Relaxed point defects in OAl2C7Si6 (Pmc21)

Each is one defect in a periodic cell, named by the atoms that it adds and removes. Nearby atoms may have rearranged, and its site needn't be the most stable one. Unless it was free, the lattice is the bulk crystal's, which may come from another functional.

One Si vacancy (Al24C84O12Si71, charge -4), loosely relaxed in r2SCAN:
191
Lattice="0 0 -10.1225 9.3305 0 -5.0613 0 -21.3961 0" pbc="T T T"
Al 7.686 -1.91 -13.432
Al 6.242 -20.422 -13.31
Si 6.217 -9.811 -13.264
Si 7.778 -7.146 -13.28
Si 6.211 -4.514 -13.299
Si 7.805 -17.753 -13.211
Si 6.222 -15.145 -13.222
Si 7.772 -12.475 -13.245
O 9.093 -1.003 -12.85
O 6.19 -0.871 -12.775
C 4.689 -19.606 -12.658
C 7.819 -19.594 -12.713
C 6.213 -6.292 -12.662
C 7.747 -3.679 -12.658
C 6.187 -16.917 -12.587
C 4.662 -14.243 -12.602
C 7.767 -14.216 -12.614
C 6.216 -11.572 -12.627
C 4.66 -8.928 -12.644
C 7.778 -8.925 -12.646
C 9.173 -16.835 -12.525
Al 1.557 -19.533 -10.831
Al 7.775 -19.506 -10.787
Si 3.108 -6.242 -10.752
Si 6.226 -6.247 -10.758
Si 1.555 -3.556 -10.751
Si 4.676 -3.584 -10.797
Si 7.792 -3.546 -10.781
Al 3.123 -0.938 -10.796
Al 6.26 -0.924 -10.843
Al 4.656 -19.512 -10.748
Si 3.059 -16.949 -10.65
Si 6.215 -16.894 -10.689
Si 9.317 -16.893 -10.744
Si 1.556 -14.267 -10.689
Si 4.654 -14.261 -10.696
Si 7.782 -14.252 -10.715
Si 3.108 -11.591 -10.717
Si 6.219 -11.587 -10.723
Si 1.555 -8.918 -10.738
Si 4.663 -8.917 -10.739
Si 7.777 -8.918 -10.741
C 4.708 -1.811 -10.289
C 7.848 -1.747 -10.269
O 3.112 -20.555 -10.159
O 6.214 -20.536 -10.163
C 1.555 -1.776 -10.203
O 9.215 -20.494 -10.084
C 1.557 -17.831 -10.136
C 0.006 -15.123 -10.065
C 3.106 -15.123 -10.065
C 6.223 -15.101 -10.069
C 1.555 -12.457 -10.085
C 4.664 -12.452 -10.089
C 7.774 -12.449 -10.087
C 0.001 -9.796 -10.106
C 3.11 -9.795 -10.106
C 6.22 -9.793 -10.108
C 1.555 -7.136 -10.121
C 4.666 -7.133 -10.124
C 7.779 -7.138 -10.126
C 3.114 -4.467 -10.133
C 6.231 -4.471 -10.141
C 4.67 -17.732 -10.035
C 7.763 -17.743 -10.029
Al 4.755 -1.909 -8.371
Al 7.811 -1.836 -8.344
Al 0.041 -20.468 -8.241
Al 3.069 -20.471 -8.239
Al 6.199 -20.42 -8.249
Al 9.295 -20.44 -8.247
Si 7.786 -17.793 -8.159
Si 6.218 -15.144 -8.161
Si 1.555 -12.496 -8.179
Si 4.669 -12.475 -8.184
Si 7.776 -12.483 -8.183
Si 0.002 -9.817 -8.201
Si 3.108 -9.817 -8.2
Si 6.223 -9.81 -8.203
Si 7.782 -7.155 -8.22
Si 1.555 -7.144 -8.215
Si 4.662 -7.146 -8.219
Si 0.004 -4.465 -8.226
Si 3.106 -4.465 -8.226
Si 6.23 -4.514 -8.238
Al 1.554 -1.675 -8.239
Si 4.636 -17.754 -8.15
Si 0.004 -15.196 -8.148
Si 3.106 -15.196 -8.147
O 3.349 -1.002 -7.789
C 4.621 -19.594 -7.652
O 6.252 -0.87 -7.714
O 9.328 -0.875 -7.665
C 7.754 -19.605 -7.596
C 4.674 -14.216 -7.553
C 0.001 -11.58 -7.562
C 3.109 -11.58 -7.562
C 6.225 -11.571 -7.566
C 1.555 -8.923 -7.581
C 4.663 -8.925 -7.584
C 7.781 -8.928 -7.583
C 0.004 -6.265 -7.599
C 3.106 -6.265 -7.598
C 6.228 -6.292 -7.601
C 4.693 -3.679 -7.597
C 7.778 -3.652 -7.613
C 1.555 -3.588 -7.597
C 6.253 -16.917 -7.529
C 3.27 -16.835 -7.462
C 1.555 -14.247 -7.54
C 7.779 -14.243 -7.541
C 1.555 -20.756 -7.181
Al 0.098 -0.786 -5.904
Al 3.011 -0.785 -5.905
Al 6.18 -0.924 -5.782
Al 1.555 -19.554 -5.718
Al 4.666 -19.506 -5.725
Al 7.786 -19.511 -5.686
Si 3.123 -16.892 -5.682
Si 4.658 -14.252 -5.653
Si 0 -11.588 -5.659
Si 3.11 -11.587 -5.659
Si 6.222 -11.588 -5.661
Si 1.555 -8.916 -5.677
Si 4.663 -8.918 -5.679
Si 7.777 -8.917 -5.678
Si 0.003 -6.239 -5.694
Si 3.107 -6.239 -5.694
Si 6.215 -6.247 -5.697
Si 7.764 -3.584 -5.735
Si 1.555 -3.544 -5.709
Si 4.649 -3.546 -5.72
Al 9.317 -0.938 -5.735
Si 6.225 -16.894 -5.628
Si 1.554 -14.256 -5.643
Si 7.787 -14.262 -5.635
C 1.555 -1.788 -5.168
C 7.732 -1.811 -5.227
C 4.593 -1.747 -5.209
O 6.227 -20.536 -5.102
C 1.555 -7.136 -5.06
C 4.661 -7.137 -5.064
C 7.775 -7.133 -5.063
C 0.005 -4.47 -5.074
C 3.104 -4.47 -5.074
C 6.209 -4.471 -5.079
C 9.327 -4.467 -5.072
O 3.224 -20.493 -5.022
C 1.552 -17.752 -5.011
C 4.677 -17.744 -4.966
C 7.771 -17.73 -4.973
C 0.004 -15.099 -4.996
C 3.106 -15.099 -4.996
C 6.219 -15.101 -5.008
C 1.555 -12.451 -5.025
C 7.777 -12.453 -5.028
C 4.666 -12.45 -5.026
C 0 -9.794 -5.044
C 3.109 -9.794 -5.044
C 6.22 -9.793 -5.047
Al 1.555 -1.829 -3.265
Al 4.629 -1.836 -3.283
Al 3.145 -20.441 -3.184
Si 1.555 -7.152 -3.155
Si 4.659 -7.155 -3.158
Si 0.007 -4.488 -3.173
Si 3.103 -4.489 -3.173
Si 1.554 -17.813 -3.113
Si 4.656 -17.794 -3.096
Si 0.002 -15.152 -3.105
Si 3.109 -15.152 -3.105
Si 1.555 -12.491 -3.121
Si 4.664 -12.483 -3.121
Si 0.002 -9.82 -3.14
Si 3.108 -9.82 -3.14
C 1.555 -19.652 -2.63
C 4.663 -3.652 -2.552
O 3.113 -0.875 -2.604
C 0.005 -16.916 -2.473
C 3.108 -16.917 -2.475
C 1.556 -14.247 -2.473
C 0.003 -11.586 -2.5
C 3.107 -11.586 -2.5
C 1.555 -8.93 -2.52
C 0.003 -6.276 -2.536
C 3.107 -6.276 -2.536
C 1.555 -3.633 -2.517
Si 0.002 -11.592 -0.595
Si 0.002 -6.242 -0.63
Si 0.053 -16.948 -0.527
O -0.001 -20.556 -0.036

One Si vacancy (Al24C84O12Si71, charge -3, atomic moments summing to 0.5 μB), loosely relaxed in r2SCAN:
191
Lattice="0 0 -10.1225 9.3305 0 -5.0613 0 -21.3961 0" pbc="T T T"
Al 7.686 -1.919 -13.428
Al 6.243 -20.433 -13.314
Si 7.771 -17.799 -13.254
Si 6.219 -9.809 -13.263
Si 7.778 -7.147 -13.276
Si 6.21 -4.517 -13.292
Si 6.222 -15.14 -13.235
Si 7.773 -12.467 -13.25
O 9.094 -1.007 -12.845
O 6.194 -0.866 -12.771
C 4.696 -19.603 -12.659
C 7.828 -19.598 -12.716
C 6.213 -6.294 -12.656
C 7.749 -3.683 -12.652
C 6.205 -16.912 -12.594
C 4.667 -14.247 -12.608
C 7.772 -14.227 -12.616
C 6.217 -11.578 -12.626
C 4.66 -8.932 -12.64
C 7.778 -8.926 -12.642
C 9.137 -16.802 -12.522
Al 1.548 -19.524 -10.815
Al 7.778 -19.517 -10.78
Si 6.226 -6.249 -10.753
Si 4.677 -3.587 -10.79
Si 7.791 -3.552 -10.775
Al 3.121 -0.939 -10.798
Al 6.259 -0.933 -10.84
Al 4.657 -19.518 -10.746
Si 6.21 -16.89 -10.689
Si 1.56 -14.252 -10.698
Si 4.655 -14.254 -10.701
Si 7.78 -14.247 -10.711
Si 3.111 -11.583 -10.721
Si 6.22 -11.584 -10.722
Si 1.556 -8.915 -10.737
Si 4.665 -8.915 -10.736
Si 7.778 -8.918 -10.738
Si 3.109 -6.243 -10.748
Si 1.556 -3.562 -10.748
Si 3.052 -16.936 -10.647
C 4.704 -1.807 -10.283
C 7.846 -1.748 -10.264
O 3.107 -20.547 -10.155
O 6.219 -20.533 -10.167
C 1.556 -1.776 -10.203
O 9.229 -20.492 -10.083
C 1.53 -17.804 -10.128
C 0.004 -15.111 -10.079
C 3.105 -15.115 -10.068
C 6.222 -15.101 -10.076
C 1.557 -12.451 -10.087
C 4.665 -12.452 -10.092
C 7.777 -12.454 -10.091
C 0.001 -9.795 -10.106
C 3.11 -9.795 -10.105
C 6.221 -9.795 -10.106
C 1.555 -7.135 -10.119
C 4.666 -7.134 -10.12
C 7.78 -7.139 -10.121
C 3.114 -4.467 -10.128
C 6.231 -4.472 -10.134
C 4.664 -17.731 -10.042
C 7.762 -17.74 -10.041
Al 4.757 -1.915 -8.366
Al 6.2 -20.427 -8.251
Al 7.811 -1.841 -8.341
Al 0.033 -20.517 -8.241
Al 3.083 -20.505 -8.231
Al 9.302 -20.445 -8.244
Si 4.619 -17.758 -8.155
Si 7.779 -17.792 -8.163
Si 3.113 -15.189 -8.151
Si 0.02 -15.129 -8.184
Si 6.212 -15.138 -8.167
Si 1.563 -12.48 -8.182
Si 4.673 -12.468 -8.187
Si 7.776 -12.477 -8.186
Si 0.002 -9.811 -8.201
Si 3.111 -9.81 -8.2
Si 6.225 -9.808 -8.201
Si 7.783 -7.155 -8.216
Si 1.555 -7.144 -8.213
Si 4.664 -7.146 -8.215
Si 0.005 -4.471 -8.221
Si 3.106 -4.47 -8.221
Si 6.231 -4.516 -8.231
Al 1.557 -1.694 -8.242
O 3.348 -1.005 -7.784
C 4.622 -19.593 -7.656
O 6.253 -0.865 -7.711
O 9.329 -0.87 -7.665
C 7.757 -19.6 -7.613
C 4.672 -14.212 -7.558
C 0.003 -11.581 -7.566
C 3.115 -11.577 -7.564
C 6.227 -11.572 -7.566
C 1.556 -8.924 -7.581
C 4.666 -8.925 -7.581
C 7.782 -8.929 -7.58
C 0.004 -6.268 -7.594
C 3.107 -6.267 -7.594
C 6.229 -6.293 -7.595
C 4.693 -3.681 -7.591
C 7.78 -3.652 -7.606
C 1.556 -3.591 -7.592
C 6.243 -16.915 -7.54
C 9.329 -16.91 -7.543
C 3.246 -16.833 -7.473
C 1.563 -14.238 -7.547
C 7.775 -14.243 -7.548
C 1.555 -20.725 -7.195
Al 0.094 -0.804 -5.896
Al 3.02 -0.802 -5.896
Al 6.182 -0.933 -5.781
Al 1.565 -19.585 -5.698
Al 4.663 -19.513 -5.727
Al 7.782 -19.522 -5.702
Si 3.124 -16.887 -5.695
Si 4.653 -14.247 -5.66
Si 0.002 -11.585 -5.662
Si 3.11 -11.583 -5.661
Si 6.22 -11.582 -5.662
Si 1.555 -8.916 -5.676
Si 4.663 -8.917 -5.676
Si 7.777 -8.915 -5.676
Si 0.003 -6.242 -5.69
Si 3.108 -6.242 -5.69
Si 6.215 -6.249 -5.692
Si 1.556 -3.551 -5.705
Si 4.651 -3.552 -5.714
Si 7.764 -3.589 -5.729
Al 9.319 -0.946 -5.74
Si 0.001 -16.895 -5.622
Si 6.211 -16.892 -5.641
Si 1.558 -14.248 -5.646
Si 7.78 -14.249 -5.645
C 1.557 -1.789 -5.167
C 7.736 -1.81 -5.222
C 4.597 -1.749 -5.203
O 9.325 -20.554 -5.1
O 6.229 -20.533 -5.106
C 1.555 -7.138 -5.058
C 4.662 -7.139 -5.06
C 7.776 -7.134 -5.058
C 0.006 -4.471 -5.07
C 3.105 -4.471 -5.07
C 6.21 -4.473 -5.073
C 9.327 -4.467 -5.067
O 3.217 -20.492 -5.018
C 1.558 -17.763 -5.022
C 4.671 -17.744 -4.973
C 7.765 -17.732 -4.995
C 0.004 -15.101 -5.001
C 3.103 -15.104 -4.999
C 6.217 -15.102 -5.018
C 1.556 -12.453 -5.027
C 4.665 -12.452 -5.029
C 7.778 -12.451 -5.031
C 0.001 -9.799 -5.045
C 3.11 -9.796 -5.044
C 6.221 -9.794 -5.045
Al 1.558 -1.836 -3.263
Al 4.631 -1.842 -3.279
Al 3.148 -20.443 -3.177
Si 1.555 -7.151 -3.154
Si 4.659 -7.156 -3.155
Si 0.008 -4.491 -3.169
Si 3.104 -4.492 -3.169
Si 1.552 -17.813 -3.109
Si 4.657 -17.799 -3.104
Si 0.001 -15.144 -3.103
Si 3.111 -15.148 -3.11
Si 1.557 -12.485 -3.123
Si 4.665 -12.481 -3.126
Si 0.002 -9.817 -3.14
Si 3.108 -9.817 -3.139
C 1.558 -19.642 -2.62
O 3.115 -0.868 -2.603
C 3.109 -16.915 -2.471
C 1.558 -14.248 -2.479
C 0.003 -11.587 -2.504
C 3.11 -11.587 -2.503
C 1.555 -8.93 -2.519
C 0.004 -6.276 -2.532
C 3.107 -6.277 -2.531
C 4.663 -3.652 -2.545
C 1.556 -3.634 -2.513
Si 0.004 -11.584 -0.6
Si 0.001 -6.243 -0.626
Si 0.04 -16.934 -0.546

One interstitial O atom (Al24C84O13Si72, charge -2), relaxed in r2SCAN:
193
Lattice="0 0 -10.1225 9.3305 0 -5.0613 0 -21.3961 0" pbc="T T T"
Al 9.325 -20.442 -13.349
Si 7.772 -17.801 -13.272
Si 6.218 -15.139 -13.272
Si 9.328 -15.133 -13.269
Si 7.779 -12.475 -13.272
Si 6.229 -9.821 -13.271
Si 7.792 -7.172 -13.271
Si 6.233 -4.544 -13.275
Al 7.748 -1.856 -13.288
Al 6.205 -20.452 -13.248
C 7.781 -19.581 -12.733
C 7.786 -3.715 -12.682
O 6.247 -0.848 -12.679
C 6.216 -16.909 -12.641
C 9.323 -16.9 -12.636
C 4.663 -14.252 -12.644
C 7.773 -14.247 -12.645
C 6.224 -11.597 -12.644
C 4.673 -8.952 -12.643
C 7.788 -8.951 -12.645
C 6.238 -6.321 -12.64
C 4.694 -3.754 -12.56
Al 1.55 -19.539 -10.84
Al 4.675 -19.529 -10.773
Al 7.755 -19.54 -10.811
Si 7.823 -3.652 -10.82
Si 1.568 -3.595 -10.766
Al 3.086 -0.943 -10.772
Si 3.103 -16.881 -10.747
Si 6.219 -16.885 -10.74
Si 9.324 -16.896 -10.732
Si 1.552 -14.236 -10.742
Si 4.665 -14.238 -10.74
Si 7.777 -14.238 -10.741
Si 3.115 -11.583 -10.74
Si 6.226 -11.583 -10.741
Si 1.565 -8.925 -10.741
Si 4.675 -8.924 -10.74
Si 7.787 -8.925 -10.742
Si 3.122 -6.261 -10.733
Si 6.236 -6.264 -10.734
Si 4.682 -3.624 -10.715
Al 6.302 -0.942 -10.511
C 7.926 -1.895 -10.425
O 6.221 -20.472 -10.25
C 4.648 -1.818 -10.25
O 3.084 -20.527 -10.197
O 9.322 -20.546 -10.202
C 1.517 -1.813 -10.248
C 1.553 -17.742 -10.098
C 4.657 -17.698 -10.116
C 7.77 -17.743 -10.082
C -0.001 -15.109 -10.113
C 3.104 -15.098 -10.116
C 6.224 -15.101 -10.114
C 1.558 -12.457 -10.115
C 4.67 -12.457 -10.114
C 7.781 -12.459 -10.114
C 0.01 -9.809 -10.114
C 3.12 -9.807 -10.114
C 6.23 -9.807 -10.114
C 1.567 -7.154 -10.112
C 4.679 -7.153 -10.109
C 7.795 -7.154 -10.114
C 3.118 -4.491 -10.089
C 6.254 -4.491 -10.093
Al 7.956 -1.942 -8.49
O 6.534 -0.901 -8.513
Al 9.295 -20.467 -8.276
Al 3.084 -20.437 -8.262
Al 1.536 -1.869 -8.334
Si 1.548 -17.792 -8.211
Si 7.746 -17.831 -8.196
Si 4.647 -17.742 -8.245
Si 3.1 -15.121 -8.211
Si 6.223 -15.13 -8.209
Si 9.324 -15.146 -8.208
Si 1.557 -12.47 -8.211
Si 4.67 -12.472 -8.21
Si 7.78 -12.474 -8.21
Si 0.011 -9.818 -8.211
Si 3.121 -9.815 -8.21
Si 6.229 -9.814 -8.211
Si 1.576 -7.157 -8.21
Si 7.789 -7.156 -8.212
Si 4.681 -7.15 -8.207
Si 0.019 -4.525 -8.232
Si 3.135 -4.471 -8.188
Si 6.244 -4.478 -8.189
Al 4.79 -1.734 -8.249
Al 6.129 -20.573 -8.1
C 4.622 -19.479 -7.753
O 2.924 -0.836 -7.758
C 1.531 -19.571 -7.673
O 0.01 -0.844 -7.729
C 7.727 -19.631 -7.639
C 3.093 -16.877 -7.581
C 6.213 -16.893 -7.577
C 9.316 -16.924 -7.576
C 1.549 -14.237 -7.583
C 4.665 -14.243 -7.584
C 7.777 -14.245 -7.582
C 0.004 -11.593 -7.583
C 3.116 -11.592 -7.583
C 6.226 -11.592 -7.583
C 1.57 -8.942 -7.584
C 4.676 -8.937 -7.583
C 7.785 -8.941 -7.585
C 0.019 -6.306 -7.589
C 3.132 -6.277 -7.578
C 6.235 -6.28 -7.58
C 1.555 -3.659 -7.577
C 7.823 -3.653 -7.579
C 4.693 -3.582 -7.525
O 5.068 -0.449 -6.866
Al 4.673 -19.564 -5.817
Al 1.564 -19.55 -5.75
Al 0.099 -0.952 -5.826
Al 3.314 -0.959 -5.834
Al 9.293 -0.965 -5.792
Al 7.75 -19.557 -5.714
Si 3.11 -16.895 -5.68
Si 6.212 -16.898 -5.675
Si 9.324 -16.896 -5.674
Si 1.554 -14.241 -5.679
Si 4.666 -14.24 -5.68
Si 7.775 -14.242 -5.679
Si 0.005 -11.584 -5.68
Si 3.116 -11.586 -5.679
Si 6.226 -11.585 -5.679
Si 1.567 -8.933 -5.681
Si 4.676 -8.928 -5.679
Si 7.787 -8.927 -5.681
Si 0.03 -6.274 -5.684
Si 3.124 -6.272 -5.676
Si 6.236 -6.269 -5.679
Si 1.589 -3.58 -5.699
Si 7.778 -3.578 -5.692
Si 4.675 -3.594 -5.602
Al 6.062 -0.973 -5.486
C 1.664 -1.766 -5.214
O 3.137 -20.525 -5.145
C -0.001 -15.11 -5.05
C 3.111 -15.109 -5.053
C 6.218 -15.11 -5.052
C 1.559 -12.462 -5.052
C 4.67 -12.461 -5.052
C 7.78 -12.461 -5.052
C 0.009 -9.812 -5.053
C 3.121 -9.814 -5.052
C 6.231 -9.811 -5.053
C 1.573 -7.172 -5.052
C 7.792 -7.159 -5.053
C 0.038 -4.507 -5.062
C 7.731 -1.781 -5.147
O 6.217 -20.488 -5.016
C 4.661 -17.758 -5.04
C 1.552 -17.743 -5.038
C 7.773 -17.738 -5.029
C 4.681 -7.161 -5.049
C 3.119 -4.52 -5.042
C 6.239 -4.512 -5.049
C 4.602 -1.939 -4.827
Al 1.659 -1.858 -3.29
Al 3.116 -20.461 -3.223
Si 1.544 -17.809 -3.16
Si 4.656 -17.815 -3.152
Si 3.106 -15.139 -3.151
Si 0.034 -4.523 -3.157
Si 1.556 -12.479 -3.149
Si 4.668 -12.479 -3.148
Si 0.009 -9.819 -3.15
Si 3.118 -9.824 -3.148
Si 1.572 -7.174 -3.149
Si 4.678 -7.171 -3.144
Si 3.138 -4.527 -3.141
Al 4.695 -1.899 -2.963
O 0.053 -0.884 -2.663
C 1.537 -19.607 -2.646
C 4.639 -19.584 -2.577
C 3.097 -16.909 -2.524
C 1.55 -14.252 -2.523
C 0.003 -11.595 -2.522
C 3.113 -11.6 -2.521
C 1.564 -8.952 -2.521
C 0.021 -6.303 -2.526
C 3.12 -6.31 -2.515
C 1.589 -3.658 -2.527
O 3.093 -0.837 -2.546
Si 0.004 -11.583 -0.618
Si 0.013 -6.263 -0.624
O 0 -20.537 -0.083
C 0.014 -4.489 -0.007

One interstitial O atom (Al24C84O13Si72, charge -1, atomic moments summing to 0.6 μB), loosely relaxed in r2SCAN:
193
Lattice="0 0 -10.1225 9.3305 0 -5.0613 0 -21.3961 0" pbc="T T T"
Si 7.773 -17.793 -13.275
Si 6.219 -15.135 -13.271
Si 9.328 -15.128 -13.27
Si 7.779 -12.473 -13.27
Si 6.23 -9.825 -13.268
Si 7.792 -7.179 -13.267
Si 6.233 -4.555 -13.264
Al 7.758 -1.858 -13.264
Al 6.209 -20.439 -13.249
C 7.786 -19.582 -12.738
C 7.784 -3.715 -12.674
O 6.253 -0.85 -12.674
C 6.218 -16.909 -12.641
C 9.323 -16.898 -12.637
C 4.664 -14.252 -12.642
C 7.774 -14.245 -12.644
C 6.225 -11.598 -12.641
C 4.673 -8.955 -12.64
C 7.788 -8.952 -12.641
C 6.238 -6.324 -12.636
C 4.69 -3.768 -12.562
Al 1.546 -19.531 -10.85
Al 4.678 -19.521 -10.787
Al 7.765 -19.53 -10.819
Si 7.834 -3.655 -10.814
Si 1.559 -3.605 -10.767
Al 3.075 -0.936 -10.768
Si 3.104 -16.877 -10.747
Si 6.221 -16.881 -10.74
Si 9.326 -16.888 -10.734
Si 1.552 -14.234 -10.741
Si 4.666 -14.236 -10.739
Si 7.777 -14.235 -10.74
Si 3.115 -11.584 -10.738
Si 6.225 -11.584 -10.739
Si 1.564 -8.93 -10.737
Si 4.675 -8.929 -10.738
Si 7.786 -8.93 -10.739
Si 3.12 -6.27 -10.729
Si 6.238 -6.27 -10.73
Si 4.681 -3.637 -10.717
Al 6.332 -0.94 -10.529
C 7.985 -1.888 -10.417
O 6.23 -20.472 -10.255
C 1.49 -1.813 -10.271
C 4.66 -1.815 -10.289
O 3.082 -20.526 -10.207
C 1.552 -17.742 -10.1
C 4.659 -17.702 -10.117
C 7.775 -17.742 -10.084
C -0.001 -15.108 -10.113
C 3.105 -15.098 -10.115
C 6.225 -15.101 -10.113
C 1.558 -12.456 -10.113
C 4.67 -12.457 -10.111
C 7.78 -12.458 -10.112
C 0.008 -9.808 -10.112
C 3.12 -9.807 -10.11
C 6.229 -9.807 -10.11
C 1.565 -7.154 -10.108
C 4.679 -7.151 -10.106
C 7.795 -7.154 -10.11
C 0.005 -4.488 -10.124
C 3.114 -4.49 -10.089
C 6.259 -4.486 -10.091
Al 7.957 -1.939 -8.481
O 6.526 -0.9 -8.521
Al 1.526 -1.876 -8.36
Al 9.3 -20.459 -8.28
Al -0.001 -20.433 -8.294
Al 3.079 -20.413 -8.292
Al 4.8 -1.747 -8.287
Al 6.144 -20.55 -8.153
Si 1.547 -17.781 -8.214
Si 7.75 -17.821 -8.2
Si 4.651 -17.742 -8.247
Si 3.102 -15.117 -8.211
Si 6.224 -15.127 -8.209
Si 9.325 -15.141 -8.209
Si 1.557 -12.469 -8.209
Si 4.67 -12.471 -8.208
Si 7.78 -12.473 -8.209
Si 0.011 -9.82 -8.209
Si 3.121 -9.818 -8.207
Si 6.229 -9.816 -8.207
Si 1.574 -7.164 -8.207
Si 4.679 -7.155 -8.204
Si 7.787 -7.161 -8.207
Si 0.015 -4.532 -8.226
Si 3.129 -4.48 -8.19
Si 6.246 -4.484 -8.188
C 4.629 -19.491 -7.754
O 2.9 -0.824 -7.799
C 1.533 -19.565 -7.678
O 0.025 -0.844 -7.725
C 7.732 -19.631 -7.647
C 3.096 -16.879 -7.583
C 6.214 -16.894 -7.577
C 9.318 -16.923 -7.577
C 1.55 -14.237 -7.582
C 4.666 -14.243 -7.583
C 7.777 -14.245 -7.582
C 0.005 -11.592 -7.581
C 3.116 -11.592 -7.58
C 6.226 -11.592 -7.581
C 1.569 -8.943 -7.58
C 4.675 -8.937 -7.58
C 7.783 -8.94 -7.581
C 0.018 -6.306 -7.584
C 3.129 -6.278 -7.576
C 6.233 -6.279 -7.577
C 1.553 -3.654 -7.576
C 7.82 -3.649 -7.573
C 4.687 -3.58 -7.531
O 5.026 -0.504 -6.871
Al 3.35 -0.891 -5.935
Al 1.572 -19.526 -5.759
Al 4.669 -19.523 -5.821
Al 9.254 -0.957 -5.786
Al 0.159 -0.927 -5.826
Al 7.749 -19.545 -5.724
Si 3.11 -16.881 -5.681
Si 6.214 -16.886 -5.676
Si 9.325 -16.891 -5.676
Si 1.554 -14.236 -5.679
Si 4.667 -14.236 -5.679
Si 7.776 -14.238 -5.679
Si 0.005 -11.585 -5.678
Si 3.117 -11.588 -5.677
Si 6.226 -11.586 -5.677
Si 1.567 -8.941 -5.677
Si 4.676 -8.936 -5.676
Si 7.784 -8.93 -5.677
Si 0.031 -6.284 -5.68
Si 3.124 -6.295 -5.675
Si 6.23 -6.281 -5.677
Si 1.598 -3.61 -5.701
Si 7.768 -3.592 -5.689
Si 4.659 -3.641 -5.622
Al 6.03 -0.929 -5.486
O 3.147 -20.523 -5.161
C 1.746 -1.789 -5.182
O 0.018 -20.551 -5.145
O 9.319 -20.543 -5.149
C 0 -15.107 -5.05
C 3.111 -15.103 -5.052
C 6.22 -15.105 -5.051
C 1.559 -12.46 -5.05
C 7.78 -12.46 -5.051
C 0.008 -9.811 -5.05
C 0.044 -4.51 -5.054
C 7.673 -1.79 -5.128
O 6.198 -20.492 -5.026
C 1.555 -17.733 -5.038
C 4.661 -17.742 -5.038
C 7.771 -17.737 -5.031
C 4.671 -12.46 -5.049
C 3.121 -9.815 -5.049
C 6.231 -9.811 -5.049
C 1.572 -7.175 -5.048
C 4.68 -7.167 -5.044
C 7.788 -7.157 -5.049
C 3.114 -4.537 -5.035
C 6.231 -4.512 -5.042
C 4.543 -1.961 -4.799
Al 3.116 -20.456 -3.229
Si 1.546 -17.8 -3.162
Si 4.657 -17.804 -3.153
Si 3.107 -15.135 -3.151
Si 0.031 -4.531 -3.15
Al 1.653 -1.863 -3.241
Si 1.556 -12.477 -3.148
Si 4.669 -12.479 -3.146
Si 0.007 -9.821 -3.147
Si 3.117 -9.828 -3.145
Si 1.568 -7.183 -3.144
Si 4.678 -7.182 -3.139
Si 3.133 -4.546 -3.13
Al 4.693 -1.902 -2.884
C 1.54 -19.606 -2.652
O 0.043 -0.887 -2.66
C 4.64 -19.583 -2.587
C 3.098 -16.908 -2.524
C 1.551 -14.252 -2.522
C 0.003 -11.594 -2.52
C 3.113 -11.601 -2.518
C 1.563 -8.954 -2.517
C 0.018 -6.304 -2.52
C 3.118 -6.32 -2.51
C 1.586 -3.67 -2.523
O 3.095 -0.839 -2.547
Si 0.004 -11.584 -0.617
Si 0.009 -6.27 -0.619
